Relaxed point defects in AlZn2NO2 (Pca21)

Each is one defect in a periodic cell, named by the atoms that it adds and removes. Nearby atoms may have rearranged, and its site needn't be the most stable one. Unless it was free, the lattice is the bulk crystal's, which may come from another functional.

Al in place of one Zn atom (Al17N16O32Zn31, charge +1), relaxed in r2SCAN:
96
Lattice="-10.9948 0 0 -5.4974 9.5997 0 -5.4974 0 -10.2444" pbc="T T T"
Zn -16.961 3.97 -10.195
Al -11.462 3.964 -10.202
Zn -14.201 5.637 -10.198
Zn -8.706 5.634 -10.2
N -11.536 0.695 -8.416
N -6.039 0.683 -8.414
O -11.398 3.984 -8.417
N -19.78 8.91 -8.416
N -14.285 8.915 -8.416
O -14.115 2.279 -8.235
O -8.634 2.279 -8.233
O -16.885 3.984 -8.223
O -14.127 5.609 -8.231
O -8.654 5.606 -8.234
O -16.871 7.325 -8.24
O -11.374 7.311 -8.246
Al -13.274 0.733 -7.725
Al -7.776 0.737 -7.725
Zn -10.572 2.25 -7.705
Zn -16.079 2.255 -7.709
Zn -18.824 7.336 -7.713
Zn -13.33 7.346 -7.707
Al -16.022 8.862 -7.729
Al -10.524 8.856 -7.732
Zn -13.277 3.963 -7.635
Zn -7.767 3.968 -7.633
Zn -16.016 5.636 -7.64
Zn -10.525 5.629 -7.647
N -13.203 0.686 -5.854
N -7.706 0.689 -5.851
N -15.952 8.915 -5.856
N -10.455 8.91 -5.858
O -10.619 2.282 -5.685
O -5.114 2.276 -5.663
O -13.33 3.987 -5.676
O -7.853 3.985 -5.658
O -16.09 5.615 -5.661
O -10.602 5.601 -5.689
O -13.362 7.323 -5.665
O -7.868 7.321 -5.666
Al -11.467 0.737 -5.168
Al -5.968 0.735 -5.168
Zn -14.154 2.26 -5.16
Zn -8.66 2.259 -5.151
Zn -16.907 7.341 -5.159
Zn -11.407 7.336 -5.16
Al -14.215 8.862 -5.167
Al -8.719 8.861 -5.168
Zn -11.459 3.964 -5.062
Zn -5.969 3.968 -5.086
Zn -14.21 5.632 -5.076
Zn -8.72 5.634 -5.077
N -11.535 0.685 -3.292
N -6.04 0.691 -3.288
N -14.285 8.915 -3.292
N -8.787 8.917 -3.293
O -8.627 2.281 -3.091
O -3.134 2.279 -3.102
O -11.388 3.984 -3.095
O -5.898 3.985 -3.097
O -14.147 5.612 -3.091
O -8.641 5.607 -3.089
O -11.371 7.327 -3.107
O -5.876 7.315 -3.097
Al -7.778 0.737 -2.605
Al -2.278 0.74 -2.608
Zn -10.583 2.255 -2.588
Zn -5.079 2.264 -2.634
Zn -13.324 7.342 -2.604
Zn -7.834 7.344 -2.603
Al -16.021 8.858 -2.608
Al -10.522 8.868 -2.608
Zn -13.268 3.966 -2.519
Zn -7.779 3.963 -2.537
Zn -10.526 5.638 -2.518
Zn -5.03 5.633 -2.54
N -7.708 0.69 -0.73
N -2.208 0.697 -0.731
N -15.955 8.891 -0.73
N -10.452 8.949 -0.731
O -10.597 2.278 -0.539
O -5.203 2.416 -0.491
O -13.348 3.988 -0.542
O -7.667 3.987 -0.489
O -5.164 5.457 -0.504
O -10.569 5.611 -0.538
O -13.37 7.315 -0.55
O -7.86 7.324 -0.55
Al -0.464 0.734 -0.041
Al -5.98 0.756 -0.038
Zn -8.663 2.251 -0.02
Zn -3.142 2.267 -0.022
Zn -11.399 7.349 -0.039
Zn -5.915 7.32 -0.034
Al -14.215 8.856 -0.043
Al -8.713 8.866 -0.043

O in place of one N atom (Al32N31O65Zn64, charge +1), relaxed in r2SCAN:
192
Lattice="0 9.5997 -10.2444 0 -9.5997 -10.2444 -10.9948 9.5997 0" pbc="T T T"
N -0.537 0.683 -18.654
N -8.771 8.904 -18.662
O -3.128 2.272 -18.466
O -5.901 3.987 -18.462
Al -2.278 0.736 -17.963
Al -10.525 8.859 -17.97
Zn -5.084 2.26 -17.949
Zn -2.285 3.968 -17.887
Zn -5.031 5.627 -17.884
Zn -7.849 7.316 -17.944
N -2.201 0.685 -16.09
N -10.443 8.914 -16.1
N -7.682 10.284 -16.12
O -5.116 2.276 -15.898
O -7.844 3.985 -15.896
O -2.35 3.985 -15.91
O -10.597 5.613 -15.912
O -5.099 5.623 -15.908
O -7.862 7.327 -15.91
O -10.603 11.87 -15.918
Zn -0.41 -2.26 -15.399
Al -3.216 -0.737 -15.403
Al -5.966 0.739 -15.399
Al -0.464 0.736 -15.408
Zn -3.159 2.26 -15.395
Zn -5.912 7.34 -15.39
Al -8.712 8.861 -15.409
Zn -8.657 11.856 -15.394
Zn -5.962 3.97 -15.311
Zn -0.467 3.964 -15.33
Zn -8.717 5.631 -15.321
Zn -3.21 5.636 -15.328
N -3.293 -0.689 -13.526
N -6.038 0.69 -13.515
N -0.541 0.687 -13.536
N -8.785 8.918 -13.542
N -3.296 8.917 -13.54
N -6.039 10.289 -13.533
O -0.378 -2.27 -13.351
O -0.398 3.983 -13.353
O -3.145 5.619 -13.352
O -5.878 7.331 -13.353
O -8.624 11.87 -13.357
O -0.404 -5.614 -13.348
O -8.629 2.268 -13.334
O -3.131 2.272 -13.339
O -5.893 3.985 -13.327
O -8.646 5.62 -13.347
Zn -2.33 -2.264 -12.838
Al -5.027 -0.739 -12.844
Al -7.777 0.735 -12.838
Al -2.275 0.734 -12.848
Zn -10.591 2.26 -12.84
Zn -5.077 2.265 -12.83
Zn -7.786 3.97 -12.772
Zn -2.279 3.97 -12.771
Zn -10.529 5.633 -12.766
Zn -5.022 5.642 -12.765
Zn -7.835 7.344 -12.835
Zn -2.337 7.344 -12.838
Al -10.522 8.866 -12.849
Al -5.027 8.865 -12.842
Al -7.777 10.337 -12.842
Zn -10.581 11.861 -12.837
Zn -7.784 13.563 -12.76
Zn -10.528 15.233 -12.77
N -4.961 -0.692 -10.951
N -2.203 0.681 -10.973
N -10.448 8.916 -10.976
N -4.955 8.916 -10.973
N -7.701 10.286 -10.973
N -2.208 10.285 -10.971
N -7.707 0.685 -10.944
O -2.355 -5.617 -10.785
O -5.098 -3.992 -10.784
O -2.369 -2.271 -10.783
O -10.622 2.272 -10.788
O -7.856 3.987 -10.79
O -2.354 3.983 -10.789
O -10.601 5.615 -10.788
O -5.096 5.618 -10.785
O -7.863 7.331 -10.789
O -2.37 7.329 -10.79
O -10.612 11.871 -10.789
O -5.118 11.871 -10.781
O -7.848 13.581 -10.785
O -10.597 15.215 -10.792
O -5.124 2.26 -10.728
Al -0.474 -8.866 -10.284
Zn -5.921 -2.284 -10.293
Zn -0.407 -2.258 -10.28
Al -8.727 -0.751 -10.292
Al -3.212 -0.737 -10.292
Al -5.971 0.725 -10.336
Al -0.463 0.736 -10.286
Zn -8.682 2.273 -10.298
Zn -3.141 2.258 -10.29
Zn -5.91 7.346 -10.273
Zn -0.418 7.335 -10.279
Al -8.714 8.867 -10.281
Al -3.22 8.864 -10.281
Al -5.968 10.335 -10.277
Zn -8.657 11.857 -10.269
Zn -3.162 11.857 -10.269
Zn -0.476 -5.631 -10.203
Zn -3.213 -3.969 -10.204
Zn -5.979 3.986 -10.226
Zn -0.465 3.966 -10.213
Zn -8.719 5.645 -10.211
Zn -3.21 5.638 -10.206
Zn -5.971 13.559 -10.193
Zn -8.719 15.224 -10.205
N -3.31 -0.665 -8.418
O -6.055 0.648 -8.427
N -0.547 0.687 -8.412
N -8.79 8.916 -8.408
N -3.29 8.913 -8.408
N -6.038 10.286 -8.404
O -0.396 -5.616 -8.225
O -3.152 -3.975 -8.225
O -5.891 -2.255 -8.234
O -0.391 -2.266 -8.23
O -8.592 2.261 -8.242
O -3.143 2.262 -8.233
O -5.919 3.965 -8.24
O -0.403 3.978 -8.233
O -8.65 5.619 -8.232
O -3.157 5.607 -8.227
O -5.881 7.325 -8.224
O -0.378 7.325 -8.228
O -8.629 11.87 -8.22
O -8.648 15.206 -8.225
Zn -2.335 -2.255 -7.719
Al -5.006 -0.783 -7.713
Al -7.821 0.725 -7.719
Al -2.271 0.736 -7.719
Zn -10.585 2.261 -7.717
Zn -5.012 2.367 -7.663
Zn -7.837 7.344 -7.711
Zn -2.339 7.337 -7.712
Al -10.525 8.865 -7.723
Al -5.027 8.863 -7.717
Al -7.774 10.335 -7.717
Zn -10.58 11.858 -7.711
Zn -7.802 3.981 -7.638
Zn -2.271 3.974 -7.642
Zn -10.535 5.64 -7.644
Zn -5.038 5.635 -7.65
Zn -7.782 13.557 -7.629
Zn -10.534 15.225 -7.643
N -4.965 -0.671 -5.869
N -2.209 0.689 -5.851
N -10.453 8.914 -5.85
N -4.954 8.914 -5.841
N -7.703 10.286 -5.841
O -2.375 -2.263 -5.675
O -5.126 2.266 -5.686
O -7.849 3.98 -5.669
O -2.358 3.982 -5.67
O -10.596 5.615 -5.668
O -5.101 5.606 -5.673
O -7.865 7.326 -5.661
O -2.365 7.327 -5.664
O -10.615 11.874 -5.663
Zn -0.412 -2.261 -5.155
Al -3.219 -0.731 -5.163
Al -0.468 0.736 -5.161
Zn -5.91 7.337 -5.153
Al -8.717 8.863 -5.159
Al -5.967 0.736 -5.147
Zn -3.148 2.262 -5.135
Zn -5.978 3.975 -5.064
Zn -0.473 3.967 -5.08
Zn -8.716 5.635 -5.08
Zn -3.216 5.638 -5.082
Zn -8.659 11.86 -5.146
N -0.548 0.684 -3.29
N -8.787 8.917 -3.281
O -0.383 -2.272 -3.106
O -3.135 2.273 -3.103
O -5.898 3.979 -3.1
O -8.643 5.612 -3.104
O -3.149 5.615 -3.105
O -5.875 7.326 -3.096
Al -2.282 0.736 -2.598
Zn -5.085 2.26 -2.575
Zn -7.836 7.336 -2.598
Al -10.528 8.863 -2.603
Zn -2.284 3.966 -2.516
Zn -5.027 5.627 -2.52
N -10.456 8.912 -0.729
O -7.869 7.322 -0.544

N in place of one O atom (Al32N33O63Zn64, charge -1), relaxed in r2SCAN:
192
Lattice="0 9.5997 -10.2444 0 -9.5997 -10.2444 -10.9948 9.5997 0" pbc="T T T"
N -0.544 0.688 -18.656
N -8.789 8.919 -18.657
O -3.135 2.274 -18.476
O -5.904 3.984 -18.486
Al -2.279 0.741 -17.97
Zn -5.089 2.261 -17.967
Zn -7.836 7.346 -17.968
Al -10.521 8.87 -17.969
Zn -2.291 3.964 -17.889
Zn -5.034 5.631 -17.902
N -2.205 0.69 -16.098
N -10.45 8.918 -16.096
N -7.703 10.282 -16.094
O -5.117 2.274 -15.921
O -7.855 3.983 -15.925
O -2.355 3.983 -15.912
O -10.598 5.615 -15.915
O -5.098 5.614 -15.925
O -7.867 7.328 -15.919
O -10.623 11.871 -15.902
Zn -0.407 -2.257 -15.398
Al -3.218 -0.729 -15.406
Al -5.969 0.74 -15.41
Al -0.472 0.735 -15.405
Zn -3.163 2.258 -15.397
Zn -5.912 7.339 -15.404
Al -8.714 8.865 -15.407
Zn -8.657 11.858 -15.4
Zn -5.971 3.966 -15.349
Zn -0.474 3.962 -15.314
Zn -8.714 5.636 -15.338
Zn -3.217 5.636 -15.333
N -3.295 -0.681 -13.533
N -6.045 0.687 -13.54
N -0.544 0.683 -13.532
N -8.791 8.906 -13.533
N -3.292 8.911 -13.533
N -6.047 10.275 -13.525
O -0.396 -5.614 -13.35
O -8.63 2.27 -13.362
O -3.129 2.272 -13.354
O -5.9 3.98 -13.385
O -8.645 5.616 -13.367
O -3.145 5.613 -13.362
O -5.882 7.327 -13.361
O -0.38 -2.275 -13.348
O -0.406 3.982 -13.336
O -8.633 11.863 -13.339
Zn -2.338 -2.255 -12.838
Al -5.032 -0.731 -12.845
Al -7.779 0.739 -12.845
Al -2.281 0.738 -12.843
Zn -10.579 2.261 -12.833
Zn -5.092 2.265 -12.835
Zn -7.773 3.965 -12.773
Zn -2.294 3.966 -12.752
Zn -10.517 5.632 -12.759
Zn -5.036 5.623 -12.783
Zn -7.833 7.333 -12.829
Zn -2.344 7.334 -12.826
Al -10.526 8.861 -12.845
Al -5.03 8.858 -12.845
Al -7.781 10.327 -12.843
Zn -10.585 11.857 -12.831
Zn -7.774 13.564 -12.787
Zn -10.532 15.231 -12.755
N -4.954 -0.685 -10.975
N -7.708 0.69 -10.974
N -2.211 0.691 -10.972
N -10.453 8.913 -10.973
N -4.957 8.908 -10.973
N -7.706 10.278 -10.97
N -2.206 10.281 -10.974
O -2.35 -5.618 -10.787
O -5.099 -3.987 -10.805
O -2.366 -2.272 -10.79
O -10.615 2.272 -10.788
O -5.123 2.262 -10.823
O -7.857 3.986 -10.825
O -2.363 3.985 -10.78
O -10.597 5.614 -10.786
O -5.1 5.621 -10.835
O -7.87 7.319 -10.786
O -2.373 7.321 -10.783
O -10.62 11.873 -10.782
O -5.118 11.87 -10.799
O -7.852 13.582 -10.799
O -10.601 15.21 -10.778
Al -0.47 -8.862 -10.284
Zn -5.906 -2.258 -10.282
Zn -0.41 -2.262 -10.272
Al -8.716 -0.729 -10.284
Al -3.219 -0.735 -10.286
Al -5.968 0.743 -10.284
Al -0.475 0.733 -10.285
Zn -8.644 2.278 -10.254
Zn -3.194 2.262 -10.261
Zn -5.906 7.32 -10.264
Zn -0.421 7.339 -10.273
Al -8.717 8.854 -10.281
Al -3.221 8.86 -10.286
Al -5.967 10.331 -10.291
Zn -8.661 11.855 -10.283
Zn -3.164 11.854 -10.283
Zn -0.465 -5.634 -10.199
Zn -3.217 -3.964 -10.216
Zn -0.489 3.964 -10.193
Zn -8.705 5.613 -10.178
Zn -3.254 5.625 -10.173
Zn -5.968 13.564 -10.222
Zn -8.713 15.234 -10.21
Zn -5.972 3.978 -10.108
N -3.29 -0.691 -8.415
N -6.037 0.665 -8.413
N -0.535 0.676 -8.414
N -8.785 8.905 -8.409
N -3.289 8.925 -8.414
N -6.044 10.292 -8.418
O -0.415 -5.618 -8.222
O -3.151 -3.986 -8.236
O -5.881 -2.281 -8.233
O -0.387 -2.274 -8.222
O -3.099 2.249 -8.227
O -8.649 2.267 -8.216
N -5.875 3.988 -8.193
O -0.406 3.978 -8.218
O -8.684 5.62 -8.209
O -3.111 5.648 -8.21
O -0.37 7.334 -8.226
O -5.868 7.352 -8.221
O -8.632 11.868 -8.233
O -8.65 15.216 -8.231
Zn -2.339 -2.26 -7.716
Al -5.028 -0.739 -7.727
Al -7.77 0.747 -7.726
Al -2.271 0.725 -7.721
Zn -10.577 2.263 -7.711
Zn -5.116 2.3 -7.735
Zn -7.818 7.317 -7.718
Zn -2.327 7.358 -7.709
Al -10.521 8.858 -7.723
Al -5.024 8.873 -7.724
Al -7.778 10.331 -7.728
Zn -10.591 11.856 -7.716
Zn -7.788 13.563 -7.656
Zn -10.539 15.228 -7.651
Zn -7.704 3.982 -7.642
Zn -2.317 3.965 -7.649
Zn -10.539 5.626 -7.624
Zn -5.046 5.596 -7.639
N -4.953 -0.693 -5.853
N -10.451 8.911 -5.85
N -4.951 8.927 -5.851
N -7.704 10.284 -5.856
N -2.202 0.677 -5.846
O -2.366 -2.275 -5.668
O -2.348 3.981 -5.661
O -7.866 7.332 -5.659
O -2.359 7.34 -5.657
O -10.615 11.869 -5.666
O -5.108 2.244 -5.622
O -7.881 3.985 -5.628
O -10.611 5.616 -5.645
O -5.08 5.649 -5.616
Al -3.22 -0.74 -5.163
Al -5.968 0.726 -5.156
Al -0.469 0.732 -5.162
Zn -3.168 2.255 -5.162
Zn -5.908 7.35 -5.153
Al -8.716 8.864 -5.162
Zn -8.661 11.855 -5.159
Zn -0.414 -2.256 -5.146
Zn -5.963 3.969 -5.15
Zn -0.473 3.965 -5.086
Zn -8.716 5.639 -5.077
Zn -3.207 5.638 -5.083
N -0.543 0.687 -3.289
N -8.793 8.917 -3.289
O -0.385 -2.272 -3.096
O -3.125 2.269 -3.101
O -5.9 3.983 -3.13
O -8.653 5.622 -3.091
O -3.138 5.616 -3.096
O -5.884 7.335 -3.096
Al -2.28 0.733 -2.602
Zn -5.09 2.264 -2.617
Zn -7.836 7.345 -2.59
Al -10.527 8.865 -2.599
Zn -2.281 3.962 -2.522
Zn -5.035 5.628 -2.55
N -10.454 8.913 -0.726
O -7.866 7.33 -0.54

Zn in place of one Al atom (Al31N32O64Zn65, charge -1), relaxed in r2SCAN:
192
Lattice="0 9.5997 -10.2444 0 -9.5997 -10.2444 -10.9948 9.5997 0" pbc="T T T"
N -0.543 0.688 -18.66
N -8.796 8.923 -18.653
O -3.132 2.275 -18.477
O -5.897 3.986 -18.471
Al -2.277 0.74 -17.977
Zn -5.086 2.262 -17.962
Zn -7.828 7.359 -17.966
Al -10.526 8.868 -17.968
Zn -2.287 3.967 -17.886
Zn -5.028 5.64 -17.89
N -2.205 0.69 -16.109
N -10.457 8.914 -16.094
N -7.722 10.292 -16.068
O -5.117 2.273 -15.923
O -7.853 3.987 -15.924
O -2.354 3.988 -15.91
O -10.592 5.617 -15.903
O -5.098 5.611 -15.912
O -7.868 7.333 -15.907
O -10.621 11.877 -15.907
Zn -0.415 -2.259 -15.395
Al -3.214 -0.733 -15.42
Al -5.966 0.737 -15.411
Al -0.474 0.738 -15.41
Zn -3.164 2.257 -15.397
Zn -5.911 7.335 -15.394
Al -8.723 8.867 -15.401
Zn -8.664 11.87 -15.39
Zn -5.972 3.962 -15.33
Zn -0.476 3.968 -15.317
Zn -8.706 5.636 -15.324
Zn -3.219 5.637 -15.321
N -3.284 -0.682 -13.559
N -6.044 0.683 -13.547
N -0.539 0.685 -13.538
N -8.79 8.911 -13.529
N -3.284 8.914 -13.527
N -6.041 10.286 -13.536
O -8.633 2.286 -13.384
O -3.121 2.271 -13.367
O -5.908 3.99 -13.37
O -0.4 -5.61 -13.343
O -0.381 -2.272 -13.347
O -0.4 3.988 -13.343
O -8.642 5.615 -13.347
O -3.149 5.612 -13.346
O -5.877 7.326 -13.344
O -8.631 11.877 -13.34
Al -5.026 -0.746 -12.858
Al -7.787 0.742 -12.855
Al -2.281 0.736 -12.853
Al -5.026 8.867 -12.854
Al -7.777 10.337 -12.852
Zn -2.345 -2.249 -12.829
Zn -5.097 2.249 -12.803
Zn -10.571 2.263 -12.828
Zn -7.776 3.957 -12.755
Zn -2.291 3.956 -12.755
Zn -10.521 5.636 -12.759
Zn -5.035 5.621 -12.758
Zn -7.832 7.34 -12.835
Zn -2.337 7.336 -12.832
Al -10.526 8.865 -12.846
Zn -10.588 11.859 -12.835
Zn -7.779 13.57 -12.762
Zn -10.525 15.236 -12.758
N -4.884 -0.799 -11.03
N -7.822 0.696 -11.021
N -2.197 0.681 -10.981
N -10.448 8.918 -10.975
N -4.954 8.925 -10.98
N -7.7 10.288 -10.978
N -2.211 10.289 -10.974
O -2.356 -5.607 -10.784
O -5.104 -4.006 -10.784
O -2.327 -2.282 -10.782
O -10.638 2.284 -10.786
O -5.016 2.425 -10.846
O -7.849 4 -10.782
O -2.311 3.998 -10.784
O -10.588 5.615 -10.782
O -5.097 5.65 -10.785
O -7.865 7.336 -10.786
O -2.377 7.328 -10.786
O -10.609 11.872 -10.786
O -5.116 11.874 -10.795
O -7.854 13.584 -10.784
O -10.587 15.217 -10.782
Al -0.474 -8.862 -10.29
Zn -0.396 -2.257 -10.271
Zn -5.907 -2.249 -10.274
Al -8.731 -0.723 -10.29
Al -3.213 -0.747 -10.287
Zn -5.983 0.697 -10.262
Al -0.471 0.736 -10.289
Zn -8.65 2.265 -10.27
Zn -3.162 2.258 -10.286
Zn -0.424 7.332 -10.273
Zn -5.908 7.356 -10.279
Al -8.716 8.871 -10.291
Al -3.221 8.868 -10.292
Al -5.965 10.341 -10.293
Zn -8.658 11.857 -10.28
Zn -3.162 11.864 -10.28
Zn -0.474 -5.627 -10.198
Zn -3.223 -3.95 -10.209
Zn -5.954 3.974 -10.207
Zn -0.452 3.968 -10.193
Zn -8.705 5.639 -10.198
Zn -3.217 5.622 -10.211
Zn -5.972 13.56 -10.204
Zn -8.705 15.245 -10.203
N -3.285 -0.685 -8.407
N -0.539 0.688 -8.417
N -8.788 8.921 -8.418
N -3.293 8.92 -8.419
N -6.041 10.291 -8.422
N -6.039 0.697 -8.27
O -0.403 -5.608 -8.219
O -3.145 -3.983 -8.227
O -5.878 -2.273 -8.218
O -0.373 -2.272 -8.222
O -8.638 2.284 -8.212
O -3.112 2.278 -8.22
O -5.898 4.008 -8.219
O -0.387 3.992 -8.215
O -8.644 5.621 -8.22
O -3.137 5.619 -8.23
O -5.878 7.338 -8.23
O -0.381 7.327 -8.223
O -8.627 11.873 -8.232
O -8.639 15.223 -8.225
Zn -2.336 -2.255 -7.715
Al -5.024 -0.73 -7.709
Al -7.781 0.746 -7.705
Al -2.277 0.737 -7.725
Zn -10.584 2.262 -7.716
Zn -5.077 2.276 -7.724
Zn -5.02 5.644 -7.651
Zn -7.833 7.347 -7.722
Zn -2.336 7.346 -7.723
Al -10.524 8.868 -7.728
Al -5.028 8.872 -7.731
Al -7.774 10.339 -7.728
Zn -10.584 11.859 -7.715
Zn -7.781 13.57 -7.651
Zn -7.773 3.965 -7.64
Zn -2.278 3.967 -7.642
Zn -10.521 5.635 -7.634
Zn -10.515 15.242 -7.636
N -10.454 8.918 -5.859
N -4.951 8.919 -5.863
N -7.702 10.283 -5.86
N -4.948 -0.698 -5.828
N -2.205 0.683 -5.848
O -2.362 -2.273 -5.661
O -7.848 3.992 -5.657
O -2.346 3.988 -5.661
O -10.595 5.614 -5.657
O -5.091 5.62 -5.673
O -7.867 7.33 -5.681
O -2.366 7.327 -5.678
O -10.618 11.874 -5.669
O -5.109 2.284 -5.641
Zn -0.408 -2.256 -5.153
Al -3.216 -0.738 -5.155
Al -5.968 0.739 -5.175
Al -0.47 0.737 -5.163
Zn -3.16 2.258 -5.154
Zn -5.909 7.344 -5.167
Al -8.719 8.863 -5.172
Zn -8.658 11.857 -5.164
Zn -5.962 3.974 -5.081
Zn -0.466 3.967 -5.075
Zn -8.709 5.642 -5.075
Zn -3.214 5.639 -5.079
N -0.539 0.691 -3.29
N -8.799 8.91 -3.31
O -0.384 -2.276 -3.108
O -3.126 2.275 -3.102
O -5.897 3.994 -3.1
O -8.645 5.62 -3.1
O -3.149 5.619 -3.103
O -5.89 7.32 -3.143
Al -2.275 0.739 -2.601
Zn -5.087 2.264 -2.602
Zn -7.83 7.355 -2.59
Al -10.526 8.862 -2.602
Zn -2.284 3.971 -2.516
Zn -5.034 5.652 -2.512
N -10.479 8.899 -0.729
O -7.872 7.332 -0.544
